Relaxed structures from a DFT study of the 180° domain wall on (010) in polar orthorhombic (Pca21) Hf0.625Zr0.375O2

They can include metastable forms and reference structures, such as a clean host or a free molecule. Learned potentials proposed many of the starting structures, and made any amorphous part.

The alloy with the wall at one place (35 Hf, 112 O and 21 Zr atoms), relaxed in r2SCAN+rVV10:
168
Lattice="5.0583 5.2454 0.0009 -5.0583 5.2454 -0.001 0.0063 0.0001 35.1749" pbc="T T T"
O 1.19 1.24 0.219
O 1.184 6.498 0.23
O -1.343 6.619 0.233
O 3.71 6.607 0.222
Hf 2.49 5.066 1.149
Zr -0.05 2.797 1.154
Hf -2.574 5.062 1.151
Hf -0.038 8.051 1.154
O 1.837 3.303 2.111
O -0.704 4.585 2.108
O 4.365 4.577 2.118
O 1.841 8.537 2.116
O -0.681 1.953 2.895
O -3.217 5.914 2.878
O 1.866 5.918 2.885
O -0.668 7.205 2.884
Hf -0.018 0.173 3.847
Zr -0.019 5.417 3.846
Zr -2.548 7.703 3.843
Hf 2.509 7.69 3.85
O -1.285 3.841 4.808
O -3.816 4.005 4.798
O 1.248 4.016 4.825
O -1.277 9.111 4.816
O 1.235 1.391 5.217
O -1.278 6.484 5.225
O 3.776 6.473 5.224
O 1.254 6.641 5.229
Hf -0.024 2.79 6.18
Zr -2.556 5.075 6.186
Hf 2.517 5.077 6.184
Hf -0.014 8.041 6.182
O 1.812 3.312 7.163
O -0.704 4.546 7.16
O 4.35 4.551 7.174
O 1.817 8.547 7.172
O -0.701 1.931 7.893
O -3.244 5.927 7.898
O 1.846 5.931 7.895
O -0.701 7.176 7.881
Hf -0.018 0.171 8.881
Zr -0.012 5.407 8.871
Zr -2.547 7.709 8.872
Hf 2.52 7.693 8.879
O -3.803 4.017 9.835
O -1.274 3.831 9.851
O 1.255 4.024 9.866
O -1.274 9.108 9.85
O 1.243 1.398 10.25
O -1.273 6.47 10.243
O 1.268 6.642 10.248
O 3.784 6.469 10.254
Hf -0.014 2.793 11.223
Zr -2.544 5.077 11.223
Hf 2.519 5.08 11.223
Zr -0.014 8.031 11.223
O 1.831 3.305 12.195
O -0.687 4.552 12.207
O 4.346 4.557 12.217
O 1.834 8.552 12.209
O -0.704 1.931 12.929
O -3.248 5.925 12.938
O 1.822 5.932 12.931
O -0.706 7.166 12.934
Hf -0.019 0.171 13.917
Hf -0.018 5.418 13.917
Zr -2.554 7.703 13.917
Hf 2.516 7.695 13.913
O -1.285 3.853 14.871
O -3.809 4.014 14.873
O 1.237 4.016 14.878
O -1.272 9.101 14.881
O 1.243 1.382 15.303
O -1.277 6.473 15.299
O 3.781 6.486 15.282
O 1.246 6.643 15.277
Hf -0.023 2.794 16.246
Hf -2.545 5.066 16.246
Hf -0.006 8.046 16.247
Zr 2.513 5.08 16.255
O 1.831 3.292 17.211
O -0.683 4.568 17.205
O 4.387 4.564 17.22
O 1.858 8.532 17.207
O -0.689 1.948 17.975
O -3.214 5.902 17.978
O 1.85 5.917 17.993
O -0.679 7.199 17.973
Hf -0.033 0.178 18.946
Zr -0.04 5.423 18.941
Zr -2.566 7.693 18.936
Hf 2.496 7.69 18.951
O 1.203 3.882 19.894
O -1.341 3.984 19.873
O 3.732 4.001 19.892
O 1.189 9.114 19.869
O 1.218 1.364 20.314
O -1.297 6.507 20.337
O 3.747 6.493 20.317
O 1.231 6.624 20.34
Zr -0.071 2.799 21.27
Zr -2.599 5.069 21.267
Hf 2.453 5.07 21.26
Hf -0.076 8.049 21.258
O -1.957 3.292 22.235
O 3.105 3.299 22.232
O 0.575 4.59 22.229
O 0.569 9.821 22.217
O 0.588 1.955 22.997
O -1.959 5.92 23.006
O 3.092 5.928 22.989
O 0.561 7.205 23
Zr -0.09 0.169 23.956
Hf -0.095 5.425 23.958
Hf -2.617 7.699 23.961
Hf 2.429 7.689 23.958
O 1.173 3.86 24.909
O -1.355 4.011 24.911
O 3.698 4.007 24.92
O 1.179 9.096 24.92
O 1.178 1.241 25.337
O 1.172 6.476 25.328
O -1.354 6.636 25.335
O 3.696 6.639 25.334
Hf -0.096 2.798 26.28
Hf -2.619 5.071 26.284
Hf 2.435 5.075 26.285
Hf -0.089 8.039 26.285
O -1.93 3.318 27.273
O 3.139 3.321 27.269
O 0.603 4.556 27.259
O 0.6 9.806 27.257
O 0.574 1.943 27.99
O -1.95 5.934 27.992
O 3.093 5.936 27.998
O 0.589 7.191 27.992
Zr -0.101 0.166 28.972
Zr -0.098 5.411 28.977
Zr -2.627 7.704 28.975
Hf 2.426 7.701 28.981
O -1.378 4.011 29.944
O 1.158 3.854 29.953
O 3.692 4.014 29.963
O 1.158 9.084 29.951
O 3.68 6.644 30.347
O 1.156 1.226 30.351
O 1.156 6.488 30.357
O -1.366 6.641 30.362
Zr -0.104 2.787 31.33
Zr -2.632 5.074 31.33
Zr 2.424 5.079 31.332
Hf -0.106 8.04 31.325
O -1.983 3.286 32.294
O 3.09 3.283 32.296
O 0.545 4.575 32.294
O 0.542 9.813 32.291
O 0.588 1.944 33.064
O -1.949 5.913 33.07
O 3.116 5.917 33.064
O 0.581 7.191 33.054
Hf -0.074 0.174 34.021
Hf -0.078 5.428 34.025
Hf -2.602 7.686 34.025
Hf 2.447 7.685 34.022
O -1.315 3.876 34.94
O -3.84 3.988 34.948
O 1.225 3.999 34.94
O -1.307 9.119 34.952

The alloy with the wall at one place (35 Hf, 112 O and 21 Zr atoms), relaxed in r2SCAN+rVV10:
168
Lattice="5.0583 5.2454 -0.001 -5.0583 5.2454 0.001 -0.0075 0.0003 35.1735" pbc="T T T"
O -1.28 1.361 0.225
O -3.809 6.488 0.217
O 1.258 6.511 0.236
O -1.271 6.627 0.227
Zr 0.023 2.798 1.168
Zr -2.51 5.067 1.165
Hf 2.554 5.069 1.162
Hf 0.022 8.048 1.158
O -3.171 3.293 2.137
O 1.92 3.297 2.129
O -0.62 4.582 2.129
O -0.627 9.827 2.115
O -0.634 1.959 2.902
O -3.148 5.928 2.899
O 1.913 5.919 2.896
O -0.618 7.2 2.893
Zr 0.036 0.168 3.857
Hf 0.047 5.424 3.855
Hf -2.482 7.694 3.861
Hf 2.568 7.693 3.859
O -1.225 3.859 4.806
O -3.749 4.006 4.823
O 1.304 4.012 4.808
O -1.229 9.095 4.823
O 1.309 1.396 5.237
O -1.222 6.477 5.226
O 3.828 6.484 5.237
O 1.304 6.634 5.23
Hf 0.038 2.797 6.18
Hf -2.484 5.073 6.184
Hf 2.566 5.073 6.185
Hf 0.046 8.039 6.187
O -3.179 3.317 7.176
O 1.868 3.322 7.167
O -0.648 4.561 7.155
O -0.657 9.8 7.162
O -0.636 1.947 7.893
O -3.154 5.932 7.893
O 1.909 5.939 7.897
O -0.629 7.186 7.891
Zr 0.049 0.163 8.873
Zr 0.048 5.413 8.877
Zr -2.482 7.707 8.879
Hf 2.581 7.698 8.879
O -1.214 3.848 9.845
O -3.737 4.005 9.851
O 1.321 4.021 9.858
O -1.203 9.09 9.861
O 3.845 6.478 10.245
O 1.321 1.39 10.254
O -1.201 6.482 10.264
O 1.321 6.65 10.255
Zr 0.05 2.79 11.231
Zr -2.478 5.076 11.23
Zr 2.583 5.078 11.235
Hf 0.058 8.038 11.224
O -3.141 3.283 12.196
O 1.932 3.287 12.196
O -0.601 4.573 12.196
O -0.588 9.817 12.19
O -0.64 1.945 12.964
O -3.164 5.917 12.967
O 1.895 5.915 12.971
O -0.631 7.193 12.956
Hf 0.026 0.176 13.921
Hf 0.023 5.43 13.927
Hf -2.498 7.686 13.925
Hf 2.55 7.688 13.925
O 1.255 3.879 14.842
O -1.286 4 14.844
O 3.783 3.991 14.846
O 1.249 9.118 14.851
O 1.283 1.365 15.298
O -1.248 6.498 15.308
O 3.802 6.488 15.292
O 1.279 6.619 15.308
Zr -0.022 2.798 16.23
Hf -2.557 5.064 16.229
Hf 2.51 5.067 16.223
Hf -0.021 8.053 16.23
O -1.915 3.3 17.195
O 3.162 3.296 17.182
O 0.642 4.583 17.187
O 0.621 9.829 17.188
O 0.601 1.954 17.97
O -1.924 5.915 17.959
O 3.142 5.919 17.957
O 0.615 7.207 17.962
Hf -0.052 0.175 18.923
Zr -0.044 5.416 18.921
Zr -2.571 7.701 18.922
Hf 2.477 7.694 18.922
O 1.219 3.857 19.899
O -1.315 3.997 19.884
O 3.751 4.025 19.889
O 1.211 9.098 19.874
O -1.315 1.39 20.296
O -3.854 6.476 20.297
O 1.224 6.484 20.304
O -1.307 6.643 20.302
Hf -0.051 2.788 21.255
Zr -2.579 5.076 21.262
Hf 2.486 5.078 21.259
Hf -0.042 8.045 21.258
O 3.176 3.311 22.232
O 0.654 4.547 22.241
O 0.627 9.796 22.244
O -1.877 3.305 22.252
O 0.625 1.927 22.963
O -1.896 5.929 22.973
O 3.161 5.93 22.971
O 0.644 7.182 22.963
Zr -0.046 5.406 23.947
Zr -2.582 7.709 23.949
Hf -0.058 0.173 23.955
Hf 2.476 7.694 23.953
O 1.208 3.845 24.944
O -1.321 4.005 24.926
O 3.737 4.037 24.926
O 1.208 9.096 24.906
O -1.322 1.397 25.327
O -3.863 6.472 25.324
O 1.22 6.469 25.323
O -1.321 6.644 25.321
Hf -0.058 2.79 26.297
Zr -2.58 5.082 26.296
Hf 2.474 5.076 26.3
Zr -0.045 8.036 26.297
O -1.891 3.301 27.283
O 3.154 3.312 27.271
O 0.634 4.554 27.285
O 0.634 9.8 27.286
O 0.635 1.923 27.999
O -1.872 5.929 28.009
O 3.166 5.929 28.008
O 0.645 7.175 28.012
Hf -0.049 0.178 28.989
Hf -0.046 5.412 28.995
Zr -2.574 7.702 28.991
Hf 2.48 7.697 28.986
O 3.756 4.016 29.948
O 1.219 9.1 29.947
O 1.206 3.855 29.952
O -1.316 4.015 29.951
O -1.31 1.4 30.352
O -3.849 6.475 30.37
O 1.213 6.485 30.358
O -1.31 6.626 30.375
Hf -0.058 2.797 31.323
Hf -2.586 5.067 31.322
Zr 2.485 5.081 31.325
Hf -0.045 8.044 31.319
O -1.919 3.291 32.286
O 3.155 3.286 32.277
O 0.611 4.562 32.287
O 0.609 9.816 32.285
O 0.634 7.198 33.043
O 0.602 1.948 33.051
O -1.919 5.908 33.051
O 3.15 5.911 33.064
Hf -0.032 0.176 34.018
Zr -0.028 5.425 34.016
Zr -2.56 7.693 34.011
Hf 2.498 7.689 34.021
O -3.787 3.981 34.945
O -1.259 3.865 34.953
O 1.279 4.003 34.965
O -1.25 9.131 34.955

The alloy with the wall at one place (35 Hf, 112 O and 21 Zr atoms), relaxed in r2SCAN+rVV10:
168
Lattice="5.0583 5.2454 0 -5.0583 5.2454 0 -0.0146 0.0002 35.1735" pbc="T T T"
O -1.286 1.361 0.226
O -3.815 6.488 0.216
O 1.252 6.511 0.236
O -1.278 6.627 0.227
Zr 0.017 2.799 1.168
Zr -2.516 5.068 1.165
Hf 2.548 5.069 1.162
Hf 0.016 8.049 1.158
O -3.175 3.292 2.134
O 1.916 3.295 2.126
O -0.624 4.584 2.126
O -0.631 9.829 2.111
O -0.641 1.96 2.904
O -3.155 5.928 2.899
O 1.906 5.918 2.897
O -0.625 7.202 2.894
Zr 0.025 0.17 3.857
Hf 0.036 5.426 3.855
Hf -2.493 7.693 3.86
Hf 2.557 7.692 3.859
O -1.236 3.865 4.798
O -3.761 4.001 4.814
O 1.292 4.008 4.801
O -1.241 9.101 4.814
O 1.298 1.389 5.239
O -1.233 6.485 5.228
O 3.817 6.492 5.242
O 1.293 6.628 5.233
Hf 0.029 2.801 6.174
Hf -2.493 5.068 6.179
Hf 2.557 5.071 6.181
Hf 0.037 8.043 6.182
O 1.885 3.305 7.141
O -0.633 4.578 7.129
O -0.641 9.817 7.136
O -3.165 3.302 7.15
O -0.632 1.968 7.909
O -3.15 5.913 7.908
O 1.913 5.92 7.913
O -0.626 7.205 7.908
Zr 0.014 0.175 8.87
Zr 0.016 5.423 8.874
Zr -2.516 7.695 8.873
Hf 2.547 7.692 8.88
O 1.248 3.879 9.823
O -1.288 3.987 9.809
O 3.785 3.988 9.829
O 1.249 9.111 9.821
O 3.801 6.504 10.249
O 1.278 1.367 10.258
O -1.243 6.505 10.271
O 1.278 6.626 10.259
Zr -0.018 2.796 11.208
Zr -2.547 5.069 11.205
Zr 2.512 5.072 11.208
Hf -0.02 8.045 11.199
O -1.907 3.286 12.173
O 0.62 4.579 12.174
O -1.896 8.527 12.173
O 0.617 9.815 12.169
O 0.639 1.943 12.94
O -1.898 5.917 12.946
O 3.169 5.922 12.937
O 0.633 7.19 12.931
Hf -0.036 0.17 13.897
Hf -0.04 5.423 13.902
Hf -2.562 7.692 13.901
Hf 2.485 7.693 13.898
O 1.235 3.864 14.846
O -1.306 4.014 14.851
O 3.761 4.01 14.852
O 1.228 9.099 14.856
O -1.304 1.385 15.262
O -3.823 6.469 15.264
O 1.23 6.479 15.272
O -1.296 6.638 15.276
Zr -0.033 2.788 16.227
Hf -2.567 5.069 16.227
Hf 2.5 5.077 16.222
Hf -0.032 8.043 16.227
O -1.887 3.319 17.216
O 3.187 3.315 17.201
O 0.672 4.561 17.208
O 0.646 9.809 17.207
O 0.634 1.936 17.945
O -1.89 5.933 17.933
O 3.176 5.937 17.934
O 0.65 7.189 17.935
Hf -0.045 0.171 18.919
Zr -0.038 5.411 18.916
Zr -2.565 7.706 18.917
Hf 2.484 7.697 18.921
O 1.221 3.848 19.904
O -1.312 4.004 19.889
O 3.754 4.033 19.893
O 1.213 9.09 19.879
O -1.313 1.395 20.29
O -3.852 6.47 20.289
O 1.225 6.477 20.297
O -1.305 6.649 20.294
Hf -0.05 2.786 21.257
Zr -2.577 5.078 21.264
Hf 2.488 5.078 21.26
Hf -0.041 8.043 21.259
O 3.181 3.311 22.235
O 0.659 4.545 22.244
O 0.631 9.795 22.247
O -1.872 3.306 22.255
O 0.632 1.924 22.96
O -1.889 5.931 22.971
O 3.167 5.932 22.97
O 0.65 7.179 22.96
Zr -0.043 5.405 23.948
Zr -2.579 7.71 23.948
Hf -0.055 0.172 23.955
Hf 2.479 7.695 23.954
O 1.209 3.843 24.945
O -1.32 4.005 24.927
O 3.738 4.037 24.927
O 1.209 9.095 24.908
O -1.32 1.397 25.327
O -3.861 6.471 25.323
O 1.222 6.468 25.323
O -1.319 6.644 25.321
Hf -0.058 2.789 26.298
Zr -2.579 5.082 26.297
Hf 2.474 5.075 26.301
Zr -0.045 8.035 26.298
O -1.891 3.3 27.283
O 3.154 3.311 27.271
O 0.634 4.554 27.285
O 0.633 9.8 27.288
O 0.634 1.922 27.999
O -1.873 5.929 28.01
O 3.165 5.929 28.009
O 0.644 7.175 28.013
Hf -0.05 0.177 28.989
Hf -0.048 5.412 28.995
Zr -2.575 7.702 28.991
Hf 2.479 7.697 28.988
O 3.754 4.016 29.948
O 1.216 9.1 29.948
O 1.204 3.854 29.953
O -1.318 4.015 29.951
O -1.313 1.399 30.352
O -3.851 6.475 30.37
O 1.211 6.485 30.359
O -1.312 6.625 30.375
Hf -0.061 2.798 31.323
Hf -2.589 5.067 31.322
Zr 2.482 5.08 31.326
Hf -0.048 8.044 31.319
O -1.923 3.291 32.286
O 3.151 3.286 32.277
O 0.608 4.562 32.287
O 0.605 9.817 32.285
O 0.63 7.198 33.043
O 0.597 1.948 33.051
O -1.923 5.908 33.051
O 3.146 5.911 33.066
Hf -0.037 0.176 34.018
Zr -0.033 5.425 34.016
Zr -2.565 7.693 34.01
Hf 2.493 7.69 34.022
O -3.8 3.981 34.944
O -1.272 3.866 34.953
O 1.266 4.003 34.965
O -1.263 9.131 34.953

The alloy with the wall at one place (35 Hf, 112 O and 21 Zr atoms), relaxed in r2SCAN+rVV10:
168
Lattice="5.0583 5.2454 0 -5.0583 5.2454 0 -0.0146 0.0002 35.1735" pbc="T T T"
O 1.181 1.243 0.21
O 1.19 6.511 0.23
O -1.34 6.628 0.221
O 3.71 6.607 0.22
Zr -0.045 2.798 1.162
Zr -2.578 5.068 1.159
Hf 2.486 5.069 1.156
Hf -0.045 8.049 1.152
O 1.852 3.297 2.123
O -0.688 4.583 2.123
O 4.363 4.583 2.108
O 1.819 8.54 2.131
O -0.703 1.96 2.896
O -3.217 5.929 2.892
O 1.845 5.919 2.89
O -0.686 7.201 2.887
Hf -0.022 5.425 3.849
Zr -0.033 0.169 3.851
Hf -2.551 7.695 3.853
Hf 2.499 7.694 3.853
O -1.293 3.86 4.8
O -3.818 4.007 4.817
O 1.236 4.013 4.802
O -1.298 9.096 4.816
O 1.24 1.397 5.23
O -1.29 6.478 5.219
O 3.759 6.484 5.232
O 1.235 6.636 5.224
Hf -0.031 2.797 6.173
Hf -2.553 5.074 6.178
Hf 2.497 5.074 6.179
Hf -0.023 8.039 6.181
O 1.796 3.324 7.163
O -0.72 4.56 7.15
O 4.329 4.553 7.157
O 1.806 8.566 7.172
O -0.707 1.946 7.884
O -3.225 5.934 7.884
O 1.838 5.941 7.889
O -0.7 7.185 7.883
Zr -0.018 0.162 8.866
Zr -0.019 5.412 8.87
Zr -2.549 7.709 8.871
Hf 2.514 7.7 8.873
O -1.281 3.843 9.845
O -3.804 4.011 9.852
O 1.254 4.027 9.858
O -1.27 9.086 9.861
O 1.254 1.398 10.244
O 3.778 6.471 10.236
O 1.254 6.658 10.246
O -1.268 6.475 10.254
Zr -0.021 2.785 11.229
Zr -2.549 5.081 11.228
Zr 2.512 5.083 11.232
Hf -0.014 8.034 11.223
O 1.833 3.305 12.216
O -0.699 4.556 12.214
O 4.37 4.553 12.21
O 1.819 8.547 12.214
O -0.734 1.923 12.937
O -3.256 5.937 12.94
O 1.802 5.935 12.944
O -0.721 7.174 12.932
Hf -0.028 0.167 13.919
Hf -0.031 5.42 13.923
Hf -2.552 7.695 13.921
Hf 2.495 7.694 13.92
O -1.301 3.86 14.866
O -3.826 4.011 14.878
O 1.239 4.017 14.871
O -1.292 9.098 14.879
O 1.239 1.383 15.286
O -1.293 6.482 15.296
O 3.758 6.471 15.284
O 1.234 6.634 15.297
Zr -0.037 2.79 16.248
Hf -2.56 5.071 16.246
Hf 2.504 5.07 16.246
Hf -0.022 8.047 16.251
O 1.839 3.306 17.209
O -0.703 4.582 17.205
O 4.368 4.577 17.21
O 1.844 8.54 17.209
O -0.7 1.958 17.992
O -3.236 5.912 17.973
O 1.846 5.919 17.979
O -0.689 7.205 17.977
Hf -0.05 0.18 18.945
Zr -0.048 5.423 18.939
Zr -2.581 7.694 18.941
Hf 2.478 7.688 18.946
O 1.184 3.876 19.892
O -1.351 3.98 19.876
O 3.716 4.007 19.882
O 1.173 9.116 19.864
O 1.197 1.369 20.318
O -1.314 6.504 20.332
O 3.736 6.5 20.326
O 1.217 6.622 20.333
Hf -0.096 2.798 21.255
Zr -2.623 5.066 21.263
Hf 2.441 5.071 21.256
Hf -0.089 8.053 21.254
O -1.96 3.285 22.23
O 3.093 3.291 22.209
O 0.57 4.566 22.219
O 0.547 9.815 22.223
O 0.535 1.943 22.982
O -1.987 5.913 22.994
O 3.07 5.913 22.993
O 0.552 7.2 22.984
Zr -0.111 5.411 23.948
Zr -2.647 7.706 23.948
Hf -0.123 0.177 23.955
Hf 2.411 7.69 23.954
O 1.145 3.852 24.936
O -1.383 3.997 24.917
O 3.675 4.03 24.919
O 1.146 9.104 24.899
O 1.134 1.232 25.326
O 1.159 6.474 25.327
O -1.382 6.639 25.324
O 3.675 6.637 25.329
Hf -0.12 2.791 26.292
Zr -2.642 5.081 26.291
Hf 2.411 5.075 26.295
Zr -0.108 8.038 26.292
O -1.958 3.299 27.276
O 3.088 3.311 27.264
O 0.567 4.556 27.278
O 0.567 9.802 27.281
O 0.565 1.925 27.996
O -1.942 5.927 28.008
O 3.097 5.928 28.006
O 0.575 7.178 28.011
Hf -0.115 0.179 28.984
Hf -0.113 5.413 28.99
Zr -2.64 7.702 28.985
Hf 2.414 7.697 28.983
O 1.14 3.856 29.947
O -1.382 4.015 29.945
O 3.69 4.016 29.942
O 1.152 9.102 29.942
O 3.682 6.645 30.348
O 1.143 1.23 30.365
O 1.147 6.486 30.354
O -1.376 6.625 30.371
Hf -0.124 2.798 31.317
Hf -2.652 5.068 31.316
Zr 2.418 5.081 31.32
Hf -0.112 8.044 31.313
O -1.986 3.292 32.28
O 3.088 3.287 32.271
O 0.544 4.562 32.281
O 0.542 9.817 32.28
O 0.534 1.949 33.045
O -1.986 5.908 33.045
O 0.567 7.199 33.038
O 3.083 5.912 33.06
Hf -0.099 0.177 34.012
Zr -0.096 5.425 34.01
Zr -2.627 7.694 34.004
Hf 2.43 7.69 34.016
O -1.334 3.866 34.947
O 3.733 3.886 34.948
O 1.196 9.227 34.939
O 1.204 4.004 34.959

The alloy with the wall at one place (35 Hf, 112 O and 21 Zr atoms), relaxed in r2SCAN+rVV10:
168
Lattice="5.0583 5.2454 0 -5.0583 5.2454 0 -0.0146 0.0002 35.1735" pbc="T T T"
O 1.184 1.243 0.212
O 1.193 6.511 0.232
O -1.337 6.627 0.223
O 3.713 6.606 0.221
Zr -0.042 2.798 1.163
Zr -2.575 5.068 1.16
Hf 2.489 5.069 1.157
Hf -0.042 8.048 1.154
O 1.856 3.297 2.124
O -0.684 4.583 2.124
O 4.367 4.582 2.109
O 1.823 8.539 2.132
O -0.699 1.96 2.897
O -3.213 5.929 2.894
O 1.849 5.919 2.891
O -0.683 7.201 2.888
Zr -0.029 0.169 3.852
Hf -0.018 5.425 3.85
Hf -2.547 7.695 3.855
Hf 2.503 7.694 3.855
O -1.29 3.86 4.801
O -3.814 4.006 4.818
O 1.239 4.013 4.803
O -1.294 9.096 4.817
O 1.244 1.397 5.231
O -1.287 6.478 5.22
O 3.762 6.484 5.233
O 1.239 6.636 5.225
Hf -0.028 2.797 6.175
Hf -2.55 5.074 6.179
Hf 2.5 5.074 6.18
Hf -0.019 8.04 6.182
O 1.799 3.325 7.164
O -0.717 4.561 7.151
O 4.332 4.553 7.158
O 1.81 8.566 7.173
O -0.704 1.947 7.885
O -3.222 5.934 7.885
O 1.842 5.941 7.89
O -0.697 7.185 7.884
Zr -0.015 0.162 8.867
Zr -0.015 5.412 8.871
Zr -2.545 7.709 8.872
Hf 2.517 7.7 8.875
O -1.278 3.843 9.846
O -3.801 4.011 9.854
O 1.257 4.028 9.859
O -1.267 9.086 9.863
O 1.256 1.398 10.245
O 3.78 6.47 10.236
O 1.256 6.659 10.247
O -1.266 6.475 10.254
Zr -0.019 2.785 11.231
Zr -2.546 5.082 11.229
Zr 2.514 5.084 11.234
Hf -0.012 8.034 11.225
O 1.831 3.307 12.219
O -0.7 4.554 12.218
O 4.369 4.551 12.213
O 1.818 8.549 12.218
O -0.734 1.922 12.936
O -3.256 5.938 12.938
O 1.802 5.936 12.943
O -0.721 7.173 12.931
Hf -0.025 0.167 13.919
Hf -0.028 5.419 13.923
Hf -2.549 7.696 13.921
Hf 2.497 7.695 13.921
O -1.298 3.855 14.873
O -3.822 4.016 14.885
O 1.242 4.021 14.877
O -1.289 9.094 14.886
O 1.241 1.39 15.282
O -1.292 6.475 15.292
O 3.76 6.464 15.282
O 1.236 6.641 15.295
Hf 2.502 5.074 16.249
Zr -0.038 2.786 16.252
Hf -2.561 5.074 16.251
Hf -0.024 8.043 16.254
O 1.811 3.322 17.232
O -0.73 4.566 17.228
O 4.34 4.559 17.236
O 1.817 8.556 17.233
O -0.719 1.937 17.973
O -3.257 5.932 17.954
O 1.829 5.935 17.962
O -0.708 7.187 17.958
Hf -0.033 0.171 18.945
Zr -0.032 5.413 18.943
Zr -2.562 7.706 18.943
Hf 2.494 7.693 18.947
O -1.298 3.838 19.906
O -3.829 4.008 19.896
O 1.235 4.018 19.924
O -1.289 9.109 19.915
O 1.224 1.389 20.315
O -1.288 6.486 20.323
O 3.765 6.475 20.321
O 1.244 6.639 20.327
Hf -0.033 2.792 21.278
Zr -2.566 5.072 21.285
Hf 2.508 5.074 21.282
Hf -0.023 8.044 21.28
O 1.826 3.295 22.241
O -0.688 4.562 22.236
O 1.832 8.53 22.246
O 4.365 4.568 22.25
O -0.702 1.951 23.011
O -3.242 5.906 23.019
O 1.845 5.913 23.013
O -0.699 7.194 23
Hf -0.056 0.181 23.982
Zr -0.051 5.418 23.969
Zr -2.586 7.698 23.974
Hf 2.481 7.683 23.978
O 1.18 3.877 24.933
O -1.351 3.974 24.909
O 3.706 4.01 24.916
O 1.175 9.119 24.896
O 1.194 1.372 25.358
O -1.322 6.494 25.352
O 3.735 6.5 25.364
O 1.219 6.613 25.36
Hf -0.096 2.801 26.295
Zr -2.62 5.066 26.296
Hf 2.433 5.069 26.296
Zr -0.087 8.045 26.296
O 3.072 3.291 27.246
O -1.971 3.279 27.259
O 0.552 4.574 27.264
O 0.554 9.821 27.264
O 0.541 1.941 28.022
O -1.965 5.91 28.031
O 3.073 5.91 28.033
O 0.552 7.193 28.035
Hf -0.114 0.181 28.989
Hf -0.111 5.416 28.995
Zr -2.639 7.698 28.989
Hf 2.415 7.692 28.989
O 1.144 3.861 29.945
O -1.378 4.007 29.942
O 3.694 4.008 29.94
O 1.156 9.107 29.94
O 1.148 1.234 30.372
O 1.152 6.49 30.362
O -1.371 6.62 30.378
O 3.686 6.639 30.356
Hf -0.12 2.798 31.318
Hf -2.648 5.066 31.317
Zr 2.423 5.078 31.321
Hf -0.107 8.044 31.314
O -1.985 3.29 32.28
O 3.09 3.285 32.271
O 0.546 4.562 32.281
O 0.544 9.817 32.279
O 0.534 1.95 33.049
O -1.987 5.906 33.048
O 0.567 7.199 33.041
O 3.083 5.909 33.063
Hf -0.097 0.176 34.014
Zr -0.093 5.424 34.012
Zr -2.625 7.693 34.006
Hf 2.433 7.689 34.017
O -1.331 3.865 34.948
O -1.322 9.13 34.949
O 1.199 9.227 34.94
O 1.207 4.004 34.96
